Relaxed surfaces of Tl2Ag2LaTe4 (C2/m)

Miller indices refer to the conventional cell with roughly a = 15.6 Å, b = 4.6 Å, c = 10.2 Å, beta = 128.3°. A slab's termination, or an adsorbate's site, needn't be the most stable one. Unless it was free, the lattice is the bulk crystal's, which may come from another functional.

A (20-1) slab (4 Ag, 2 La, 8 Te and 4 Tl atoms), relaxed in r2SCAN+rVV10:
18
Lattice="4.3923 0 0 2.1962 8.128 0 0 0 30.5927" pbc="T T F"
Tl 4.392 6.48 8.221
Te 4.392 0.547 9.29
Te 2.196 4.3 9.677
Ag 2.196 6.688 11.302
La 2.196 1.553 11.389
Ag 4.392 4.625 11.408
Te 4.392 6.924 13.097
Te 4.392 2.652 13.444
Tl 2.196 4.628 14.947
Tl 4.392 0.087 15.645
Te 2.196 2.064 17.149
Te 4.392 5.92 17.496
Ag 2.196 0.09 19.185
La 4.392 3.162 19.204
Ag 2.196 6.155 19.291
Te 4.392 0.415 20.916
Te 2.196 4.168 21.303
Tl 4.392 6.364 22.371

A (31-1) slab (8 Ag, 4 La, 16 Te and 8 Tl atoms), relaxed in r2SCAN+rVV10 with the first 16 atoms held:
36
Lattice="8.4195 0 0 3.236 9.8343 0 0 0 27.8476" pbc="T T F"
Tl 7.763 2.778 11.649
Te 9.184 9.501 11.772
Te 1.832 4.94 12.018
La 3.437 7.697 12.236
Te 1.806 0.619 12.453
Te 6.109 5.893 12.7
Tl 4.294 2.782 12.823
Ag 6.944 8.522 13.276
Ag 9.495 9.437 14.572
Tl 8.909 5.343 15.025
Te 7.094 2.232 15.148
Te 2.978 7.506 15.394
La 1.347 0.428 15.612
Te 2.952 3.185 15.829
Te 7.255 8.459 16.076
Tl 5.44 5.348 16.199
Te 9.163 2.294 8.412
Te 8.012 6.879 8.413
Ag 7.299 4.227 8.503
Tl 6.648 0.281 8.574
La 2.218 5.036 8.932
Te 3.781 7.8 9.024
Te 4.842 3.277 9.278
Tl 3.031 0.176 9.462
Ag 5.667 5.987 9.929
Ag 8.324 6.861 11.179
Ag 4.879 1.264 16.669
Ag 7.537 2.138 17.919
Tl 10.172 7.949 18.386
Te 8.361 4.848 18.57
Te 1.003 0.325 18.823
La 2.566 3.089 18.916
Ag 5.904 3.898 19.344
Tl 6.555 7.844 19.274
Te 5.191 1.246 19.435
Te 4.04 5.832 19.435

A (010) slab (10 Ag, 5 La, 20 Te and 10 Tl atoms), relaxed in r2SCAN+rVV10 with the first 9 atoms held:
45
Lattice="10.2122 0 0 0.2239 12.4637 0 0 0 24.4246" pbc="T T F"
La 0 0 12.212
Te 3.093 1.02 12.212
Ag 3.288 3.883 12.212
Te 6.113 4.088 12.212
Tl 9.442 4.627 12.212
Tl 0.994 7.836 12.212
Te 4.323 8.376 12.212
Ag 7.148 8.58 12.212
Te 7.343 11.443 12.212
Te 5.702 4.925 7.072
Te 4.735 7.539 7.072
Te 2.949 1.008 7.611
Te 7.487 11.456 7.611
La 0 0 7.911
Tl 9.13 4.856 8.043
Tl 1.306 7.608 8.043
Ag 3.599 3.605 8.204
Ag 6.838 8.858 8.204
Tl 6.002 1.431 9.891
Te 9.261 2.128 9.943
Te 1.175 10.336 9.943
Tl 4.434 11.032 9.891
Ag 1.877 2.22 9.973
Te 2.105 5.214 9.962
La 5.218 6.232 10.045
Te 8.331 7.25 9.962
Ag 8.559 10.244 9.973
La 5.218 6.232 14.38
Tl 6.002 1.431 14.534
Te 9.261 2.128 14.481
Ag 1.877 2.22 14.451
Te 2.105 5.214 14.462
Te 8.331 7.25 14.462
Ag 8.559 10.244 14.451
Te 1.175 10.336 14.481
Tl 4.434 11.032 14.534
Ag 3.599 3.605 16.221
Ag 6.838 8.858 16.221
Tl 9.13 4.856 16.382
Tl 1.306 7.608 16.382
La 0 0 16.513
Te 2.949 1.008 16.814
Te 7.487 11.456 16.814
Te 5.702 4.925 17.352
Te 4.735 7.539 17.352

A (100) slab (6 Ag, 3 La, 12 Te and 6 Tl atoms), relaxed in r2SCAN+rVV10:
27
Lattice="4.3923 0 0 0 10.2122 0 0 0 32.8007" pbc="T T F"
Te 0 5.973 7.884
Ag 0 3.309 8.313
Tl 0 9.131 8.837
Te 2.196 1.948 9.121
La 2.196 5.217 10.116
Te 2.196 8.271 11.194
Tl 0 1.1 11.742
Te 0 4.307 12.286
Ag 0 7.106 12.558
Ag 2.196 8.506 14.078
Te 2.196 1.11 14.249
Tl 2.196 4.448 14.781
Te 0 7.337 15.407
La 0 0.224 16.4
Te 0 3.323 17.394
Tl 2.196 6.212 18.02
Te 2.196 9.55 18.552
Ag 2.196 2.155 18.723
Ag 0 3.554 20.243
Te 0 6.354 20.514
Tl 0 9.561 21.059
Te 2.196 2.389 21.607
La 2.196 5.443 22.684
Te 2.196 8.712 23.68
Tl 0 1.529 23.964
Ag 0 7.351 24.488
Te 0 4.687 24.917

A (310) slab (8 Ag, 4 La, 16 Te and 8 Tl atoms), relaxed in r2SCAN+rVV10 with the first 18 atoms held:
36
Lattice="10.2122 0 0 -4.9941 9.0688 0 0 0 26.1772" pbc="T T F"
Te -2.125 4.396 10.838
Tl 9.218 0.997 11.236
Ag -3.288 6.905 11.382
Te 4.099 6.764 11.531
Te 5.889 0.626 11.628
La 4.994 3.695 11.579
Ag 3.064 0.486 11.776
Tl 0.77 6.393 11.923
Te 1.901 2.994 12.321
Te -2.125 7.587 13.857
Tl -0.994 4.188 14.254
Ag 1.706 1.027 14.401
Te 9.093 0.886 14.549
Te 5.889 3.817 14.646
La 4.994 6.886 14.598
Ag 3.064 3.677 14.795
Tl 5.765 0.515 14.941
Te 1.901 6.185 15.339
Te 8.344 1.063 7.908
Te 1.076 6.37 8.326
Tl 4.334 6.955 8.299
Te 4.267 3.409 8.428
La 5.268 0.346 8.583
Ag 6.966 3.243 8.672
Tl 0.919 3.178 8.994
Ag -1.446 6.513 9.245
Te -2.891 8.837 9.22
Ag 1.222 4.069 16.932
Te 2.667 1.744 16.958
Tl -1.143 7.404 17.183
Ag 3.022 7.339 17.505
La -0.498 1.167 17.594
Te 5.721 7.172 17.749
Tl 5.655 3.627 17.878
Te -1.3 4.211 17.851
Te 6.638 0.45 18.269

A (110) slab (6 Ag, 3 La, 12 Te and 6 Tl atoms), relaxed in r2SCAN+rVV10:
27
Lattice="8.2825 0 0 -2.1248 8.1469 0 0 0 27.0012" pbc="T T F"
Te 1.564 0.116 7.741
Tl 2.915 3.088 8.01
Ag 6.534 5.997 8.599
Te -0.039 3.897 8.965
La 7.295 0.9 9.389
Te 3.997 6.027 9.638
Te 4.461 1.867 10.638
Tl 0.678 7.163 10.607
Ag 6.022 4.183 10.742
Tl 1.881 3.876 11.913
Te 0.437 0.826 12.154
Ag 5.064 6.576 12.198
Te -1.221 4.805 13.27
La 5.953 1.761 13.501
Te 2.72 6.863 13.731
Te 3.187 2.695 14.847
Ag 4.717 5.092 14.803
Tl -0.382 7.792 15.089
Ag 3.759 7.485 16.259
Te 7.445 1.655 16.363
Tl 0.821 4.505 16.394
Te 5.785 5.641 17.363
La 4.611 2.621 17.612
Te 1.538 7.771 18.036
Ag 3.248 5.672 18.402
Tl 0.709 0.433 18.991
Te 2.06 3.405 19.26
